Relaxed point defects in Sc2GeTe4 (C2/m)

Each is one defect in a periodic cell, named by the atoms that it adds and removes. Nearby atoms may have rearranged, and its site needn't be the most stable one. Unless it was free, the lattice is the bulk crystal's, which may come from another functional.

K in place of one Ge atom (Ge7KSc16Te32, charge -1), relaxed in r2SCAN+rVV10:
56
Lattice="3.1655 8.2787 -6.4775 3.1655 -8.2787 -6.4775 -12.2525 0 -6.4178" pbc="T T T"
Sc -2.778 -0.001 -17.543
Te -5.404 0 -16.272
Sc -4.44 -2.081 -14.644
Sc -4.439 2.079 -14.645
Te -6.92 -2.077 -13.051
Te 0.773 -0.001 -13.116
Te -6.921 2.075 -13.053
Te -6.775 -6.118 -13.011
Te -6.776 6.121 -13.009
Ge -9.08 -4.195 -12.897
Ge -1.38 -2.051 -12.935
Ge -9.085 -0.001 -12.893
Ge -1.38 2.052 -12.934
Te -3.462 -4.121 -12.706
Te -3.496 -0.001 -12.675
Te -3.462 4.12 -12.71
Sc -5.913 -4.118 -11.081
Sc 1.689 -2.092 -11.148
Sc -5.971 0.001 -11.107
Sc 1.692 2.089 -11.148
Sc -5.917 4.116 -11.083
Te -1.002 -6.202 -10.001
Te -0.995 -2.047 -9.982
Te -0.994 2.045 -9.983
Te -1.003 6.202 -10.002
Te -8.629 -4.157 -9.933
Te -8.651 0.004 -9.915
Te -8.629 4.157 -9.931
Te 2.738 -0.003 -9.459
Te -4.914 -6.205 -9.369
Te 2.711 -4.158 -9.444
Te -4.922 -2.045 -9.389
Te -4.92 2.043 -9.39
Te 2.711 4.154 -9.441
Te -4.915 6.2 -9.37
Sc 0.001 -4.117 -8.289
Sc 0.055 -0.002 -8.265
Sc -0.003 4.117 -8.291
Sc -7.608 -2.093 -8.224
Sc -7.603 2.094 -8.223
Te -2.455 -4.124 -6.662
Te -2.423 -0.001 -6.695
Te -2.455 4.121 -6.662
Ge 3.163 4.192 -6.48
Te 0.856 -6.121 -6.364
Ge -4.538 -2.055 -6.439
Ge -4.534 2.051 -6.433
Te 0.858 6.117 -6.361
Te 1.002 -2.076 -6.321
Te -6.689 -0.001 -6.256
Te 1.002 2.075 -6.322
Sc -1.479 -2.082 -4.729
Sc -1.478 2.08 -4.728
Te -0.515 -0.002 -3.105
Sc -3.137 -0.002 -1.829
K -0.001 0 -0.003
